Relaxed surfaces of TaCu2AgSe4 (P-42m)

Miller indices refer to the conventional cell with roughly a = 5.7 Å, c = 6.2 Å. A slab's termination, or an adsorbate's site, needn't be the most stable one. Unless it was free, the lattice is the bulk crystal's, which may come from another functional.

A (001) slab (6 Ag, 12 Cu, 24 Se and 6 Ta atoms), relaxed in r2SCAN:
48
Lattice="8.0694 0 0 0 8.0694 0 0 0 33.302" pbc="T T F"
Ag 0 0 7.685
Se 4.035 2.057 9.104
Se 4.035 6.013 9.104
Se 0 2.074 9.183
Se 0 5.995 9.183
Cu 2.06 1.997 10.507
Cu 6.01 1.997 10.507
Ta 4.035 4.035 10.491
Cu 2.06 6.072 10.507
Cu 6.01 6.072 10.507
Ta 0 0 10.557
Se 2.042 0 11.889
Se 6.027 0 11.889
Se 1.99 4.035 11.864
Se 6.079 4.035 11.864
Ag 0 0 13.595
Ag 4.035 4.035 13.568
Se 0 2.038 15.296
Se 4.035 1.996 15.283
Se 0 6.032 15.296
Se 4.035 6.073 15.283
Ta 4.035 4.035 16.642
Ta 0 0 16.66
Cu 2.022 2.013 16.651
Cu 6.048 2.013 16.651
Cu 2.022 6.056 16.651
Cu 6.048 6.056 16.651
Se 2.038 0 18.019
Se 6.031 0 18.019
Se 1.997 4.035 18.006
Se 6.072 4.035 18.006
Ag 0 0 19.734
Ag 4.035 4.035 19.707
Se 0 2.044 21.438
Se 4.035 1.992 21.413
Se 0 6.025 21.438
Se 4.035 6.077 21.413
Ta 4.035 4.035 22.745
Ta 0 0 22.811
Cu 2.037 1.975 22.795
Cu 6.032 1.975 22.795
Cu 2.037 6.094 22.795
Cu 6.032 6.094 22.795
Se 1.96 4.035 24.119
Se 6.109 4.035 24.119
Se 1.978 0 24.198
Se 6.091 0 24.198
Ag 4.035 4.035 25.617

A (001) slab (3 Ag, 6 Cu, 12 Se and 3 Ta atoms), relaxed in r2SCAN with the first 11 atoms held:
24
Lattice="5.7059 0 0 0 5.7059 0 0 0 31.5966" pbc="T T F"
Se 1.442 1.442 11.879
Se 4.264 4.264 11.879
Ag 0 0 13.584
Se 4.264 1.442 15.289
Se 1.442 4.264 15.289
Ta 0 0 16.651
Cu 2.853 0 16.651
Cu 0 2.853 16.651
Se 1.442 1.442 18.013
Se 4.264 4.264 18.013
Ag 0 0 19.718
Ag 0 0 7.569
Se 4.254 1.452 9.137
Se 1.452 4.254 9.137
Ta 0 0 10.537
Cu 2.853 0 10.514
Cu 0 2.853 10.514
Se 4.252 1.454 21.398
Se 1.454 4.252 21.398
Ta 0 0 22.749
Cu 2.853 0 22.801
Cu 0 2.853 22.801
Se 1.391 1.391 24.136
Se 4.315 4.315 24.136

A (100) slab (6 Ag, 12 Cu, 24 Se and 6 Ta atoms), relaxed in r2SCAN:
48
Lattice="8.3776 0 0 0.605 8.3557 0 0 0 32.0178" pbc="T T F"
Cu 0 0 7.778
Se 4.51 2.205 8.83
Se 4.472 6.151 8.83
Se 8.396 2.015 8.897
Se 0.587 6.34 8.897
Ta 4.491 4.178 10.233
Ag 2.337 2.015 10.29
Cu 6.394 2.063 10.322
Cu 2.589 6.293 10.322
Ag 6.646 6.341 10.29
Ta 0 0 10.378
Se 6.471 4.073 11.702
Se 2.512 4.283 11.702
Se 6.396 0.135 11.794
Se 2.587 8.22 11.794
Cu 4.491 4.178 13.111
Cu 0 0 13.197
Se 4.482 2.194 14.539
Se 4.501 6.162 14.539
Se 8.398 1.981 14.596
Se 0.585 6.374 14.596
Ta 0 0 16.042
Ag 2.272 2.06 16.009
Cu 6.421 2.076 16.009
Ta 4.491 4.178 15.976
Cu 2.562 6.279 16.009
Ag 6.71 6.295 16.009
Se 6.469 4.055 17.422
Se 2.514 4.301 17.422
Se 6.398 0.134 17.479
Se 2.584 8.222 17.479
Cu 4.491 4.178 18.82
Cu 0 0 18.907
Se 4.483 2.191 20.224
Se 4.499 6.164 20.224
Se 8.416 1.982 20.315
Se 0.567 6.374 20.315
Ta 4.491 4.178 21.64
Ag 2.313 1.993 21.727
Cu 6.405 2.05 21.696
Cu 2.577 6.305 21.696
Ag 6.669 6.363 21.727
Ta 0 0 21.784
Se 6.503 4.05 23.121
Se 2.48 4.305 23.121
Se 6.411 0.162 23.187
Se 2.571 8.194 23.187
Cu 4.491 4.178 24.24

A (101) slab (6 Ag, 12 Cu, 24 Se and 6 Ta atoms), relaxed in r2SCAN:
48
Lattice="8.3776 0 0 0 11.4119 0 0 0 27.4336" pbc="T T F"
Se 4.503 4.306 7.555
Se 4.263 9.936 7.568
Cu 6.324 5.696 7.768
Ag 2.037 11.115 8.032
Se 6.488 1.36 9.27
Ta 4.5 0.008 9.509
Cu 4.632 2.878 9.521
Se 6.452 7.263 9.461
Ta 4.466 5.72 9.576
Se 2.459 7.042 9.629
Cu 4.332 8.567 9.553
Se 2.557 1.549 9.754
Se 4.531 4.255 11.542
Se 4.54 10 11.514
Ag 6.78 0.069 11.55
Cu 2.555 5.701 11.645
Ag 6.751 5.704 11.612
Cu 2.605 0.04 11.658
Se 0.629 10.005 11.709
Se 0.597 4.261 11.762
Se 2.581 1.467 13.626
Se 2.59 7.148 13.607
Ta 0.606 0.016 13.704
Ta 0.604 5.721 13.729
Cu 0.622 8.572 13.679
Se 6.997 1.442 13.827
Cu 0.588 2.866 13.754
Se 7.006 7.173 13.807
Se 0.581 4.299 15.724
Se 0.613 9.967 15.671
Cu 6.982 5.746 15.775
Ag 2.837 11.41 15.822
Cu 7.032 11.407 15.789
Se 5.048 4.294 15.92
Ag 2.808 5.774 15.883
Se 5.056 9.961 15.891
Se 7.031 7.255 17.679
Se 7.128 1.336 17.805
Ta 5.122 0.014 17.858
Cu 5.255 2.861 17.88
Ta 5.087 5.713 17.924
Cu 4.956 8.584 17.913
Se 3.136 1.557 17.972
Se 3.099 7.065 18.164
Ag 7.551 5.409 19.402
Cu 3.263 11.402 19.666
Se 5.325 4.23 19.866
Se 5.085 10.012 19.879

A (103) slab (6 Ag, 12 Cu, 24 Se and 6 Ta atoms), relaxed in r2SCAN with the first 24 atoms held:
48
Lattice="5.7059 0 0 0 18.1837 0 0 0 29.1795" pbc="T T F"
Se 1.442 1.171 12.105
Ta 0 14.881 12.262
Cu 2.853 14.881 12.262
Se 1.442 10.408 12.419
Se 4.264 16.698 13.058
Ag 0 3.104 13.224
Cu 0 12.196 13.224
Se 4.264 7.693 13.391
Se 1.442 13.984 14.03
Ta 0 9.51 14.187
Cu 2.853 9.51 14.187
Se 1.442 5.036 14.344
Se 4.264 11.326 14.982
Cu 0 6.824 15.149
Ag 0 15.916 15.149
Se 4.264 2.322 15.316
Se 1.442 8.612 15.955
Ta 0 4.138 16.112
Cu 2.853 4.138 16.112
Se 1.442 17.848 16.268
Se 4.264 5.955 16.907
Cu 0 1.453 17.074
Ag 0 10.545 17.074
Se 4.264 15.134 17.241
Ag 0.245 0.951 7.738
Se 1.482 3.005 8.58
Se 4.261 0.213 9.532
Ag 5.701 13.919 9.53
Ta 0.01 2.101 10.342
Cu 2.858 2.062 10.336
Se 1.469 15.805 10.473
Se 4.28 3.858 11.107
Cu 5.705 17.58 11.308
Ag 0.109 8.399 11.502
Se 4.239 13.035 11.456
Se 1.391 3.299 17.872
Ta 5.705 16.957 18.045
Cu 2.853 16.969 18.08
Se 1.458 12.492 18.156
Se 4.313 0.556 18.861
Cu 0.017 14.282 19.021
Se 4.232 9.711 19.109
Se 1.391 16.114 19.819
Ta 0 11.598 19.92
Cu 2.858 11.587 19.952
Cu 0.128 9.127 20.686
Se 4.318 13.346 20.775
Se 1.432 10.72 21.722
